Relaxed structures from a DFT study of Ti(HI)(NH)I adsorbed on N/Ti-terminated TiN(100)

They can include metastable forms and reference structures, such as a clean host or a free molecule. Learned potentials proposed many of the starting structures, and made any amorphous part.

A slab (H2I2N49Ti49), relaxed in rev-vdW-DF2 with the first 48 atoms held:
102
Lattice="10.7848 0 0 -4.148 9.9552 0 0 0 25" pbc="T T F"
N 0.01 0 6
Ti 2.084 0.415 6
N 4.158 0.83 6
Ti 6.232 1.244 6
N 8.306 1.659 6
Ti -0.405 2.074 6
N 1.669 2.489 6
Ti 3.743 2.904 6
N 5.817 3.318 6
Ti 7.891 3.733 6
N -0.82 4.148 6
Ti 1.254 4.563 6
N 3.328 4.978 6
Ti 5.402 5.392 6
N 7.476 5.807 6
Ti -1.234 6.222 6
N 0.84 6.637 6
Ti 2.914 7.052 6
N 4.988 7.466 6
Ti 7.062 7.881 6
N -1.649 8.296 6
Ti 0.425 8.711 6
N 2.499 9.126 6
Ti 4.573 9.54 6
Ti 0.01 0 8.115
N 2.084 0.415 8.115
Ti 4.158 0.83 8.115
N 6.232 1.244 8.115
Ti 8.306 1.659 8.115
N -0.405 2.074 8.115
Ti 1.669 2.489 8.115
N 3.743 2.904 8.115
Ti 5.817 3.318 8.115
N 7.891 3.733 8.115
Ti -0.82 4.148 8.115
N 1.254 4.563 8.115
Ti 3.328 4.978 8.115
N 5.402 5.392 8.115
Ti 7.476 5.807 8.115
N -1.234 6.222 8.115
Ti 0.84 6.637 8.115
N 2.914 7.052 8.115
Ti 4.988 7.466 8.115
N 7.062 7.881 8.115
Ti -1.649 8.296 8.115
N 0.425 8.711 8.115
Ti 2.499 9.126 8.115
N 4.573 9.54 8.115
Ti 2.076 0.414 10.212
N 4.162 0.832 10.236
Ti 6.256 1.24 10.222
Ti -0.421 2.057 10.233
N 1.669 2.49 10.242
Ti 3.749 2.903 10.213
N 5.817 3.326 10.243
Ti 7.894 3.714 10.222
N -0.819 4.145 10.241
Ti 1.254 4.561 10.214
N 3.33 4.978 10.242
Ti 5.399 5.429 10.232
N 7.476 5.808 10.242
Ti -1.24 6.221 10.21
N 0.842 6.636 10.238
Ti 2.939 7.06 10.213
Ti 7.033 7.896 10.223
N -1.65 8.293 10.239
Ti 0.433 8.714 10.218
N -4.14 9.954 10.244
N 8.308 1.652 10.257
N 4.987 7.469 10.266
N 2.507 9.126 10.252
Ti 4.588 9.529 10.339
Ti 4.154 0.845 12.226
Ti 1.678 2.508 12.236
Ti 5.805 3.327 12.234
Ti -0.809 4.151 12.234
Ti 3.319 4.972 12.232
Ti 7.491 5.809 12.231
Ti 0.832 6.617 12.224
Ti -1.623 8.283 12.229
Ti 2.42 9.107 12.25
Ti 0.107 0.021 12.293
N 6.214 1.244 12.337
Ti 8.273 1.727 12.324
N 2.886 7.04 12.334
N 7.103 7.862 12.323
N 2.105 0.419 12.38
N -0.39 2.095 12.373
N 3.744 2.905 12.38
N 7.89 3.752 12.355
N 1.256 4.564 12.382
N 5.406 5.376 12.392
N -1.231 6.221 12.377
N 0.425 8.708 12.386
Ti 4.996 7.408 12.466
N 4.593 9.553 12.466
Ti 4.964 9.483 14.41
N 4.893 7.662 14.5
H 4.823 6.891 15.169
I 7.801 1.732 15.379
I 0.758 0.081 15.603
H 0.681 0.261 17.349

A slab (H2I2N49Ti49), relaxed in rev-vdW-DF2 with the first 48 atoms held:
102
Lattice="10.7848 0 0 -4.148 9.9552 0 0 0 25" pbc="T T F"
N 0.01 0 6
Ti 2.084 0.415 6
N 4.158 0.83 6
Ti 6.232 1.244 6
N 8.306 1.659 6
Ti -0.405 2.074 6
N 1.669 2.489 6
Ti 3.743 2.904 6
N 5.817 3.318 6
Ti 7.891 3.733 6
N -0.82 4.148 6
Ti 1.254 4.563 6
N 3.328 4.978 6
Ti 5.402 5.392 6
N 7.476 5.807 6
Ti -1.234 6.222 6
N 0.84 6.637 6
Ti 2.914 7.052 6
N 4.988 7.466 6
Ti 7.062 7.881 6
N -1.649 8.296 6
Ti 0.425 8.711 6
N 2.499 9.126 6
Ti 4.573 9.54 6
Ti 0.01 0 8.115
N 2.084 0.415 8.115
Ti 4.158 0.83 8.115
N 6.232 1.244 8.115
Ti 8.306 1.659 8.115
N -0.405 2.074 8.115
Ti 1.669 2.489 8.115
N 3.743 2.904 8.115
Ti 5.817 3.318 8.115
N 7.891 3.733 8.115
Ti -0.82 4.148 8.115
N 1.254 4.563 8.115
Ti 3.328 4.978 8.115
N 5.402 5.392 8.115
Ti 7.476 5.807 8.115
N -1.234 6.222 8.115
Ti 0.84 6.637 8.115
N 2.914 7.052 8.115
Ti 4.988 7.466 8.115
N 7.062 7.881 8.115
Ti -1.649 8.296 8.115
N 0.425 8.711 8.115
Ti 2.499 9.126 8.115
N 4.573 9.54 8.115
Ti 2.086 0.418 10.214
N 4.157 0.83 10.236
Ti 6.228 1.245 10.21
N 8.307 1.655 10.24
Ti -0.404 2.084 10.212
N 1.666 2.488 10.241
Ti 3.737 2.914 10.22
Ti 7.883 3.761 10.22
N -0.821 4.148 10.239
Ti 1.258 4.559 10.216
Ti -1.259 6.211 10.227
N 0.839 6.636 10.242
Ti 2.943 7.041 10.218
Ti 7.042 7.853 10.228
N -1.653 8.295 10.242
Ti 0.432 8.713 10.209
N 2.5 9.122 10.238
Ti 4.575 9.498 10.23
N -4.138 9.952 10.243
N 5.815 3.327 10.253
N 3.334 4.98 10.262
N 7.468 5.808 10.258
N 4.987 7.469 10.258
Ti 5.402 5.426 10.355
Ti 0.023 0.008 12.232
Ti 4.146 0.824 12.228
Ti 8.316 1.653 12.224
Ti 1.663 2.474 12.237
Ti 5.824 3.251 12.246
Ti -0.813 4.135 12.236
Ti 0.821 6.644 12.228
Ti -1.642 8.312 12.231
Ti 2.481 9.128 12.227
N 7.895 3.711 12.332
Ti 3.253 4.951 12.312
Ti 7.561 5.806 12.325
N 2.871 7.06 12.319
N 7.089 7.902 12.341
N 2.083 0.413 12.382
N 6.229 1.244 12.378
N -0.407 2.07 12.379
N 3.738 2.88 12.359
N 1.245 4.558 12.391
N -1.212 6.228 12.363
Ti 4.965 7.539 12.428
N 0.423 8.711 12.377
N 4.565 9.571 12.375
N 5.397 5.395 12.483
Ti 5.245 5.607 14.452
N 4.92 7.381 14.461
H 4.879 8.14 15.146
I 7.768 5.3 15.373
I 3.329 4.149 15.7
H 3.627 3.853 17.438
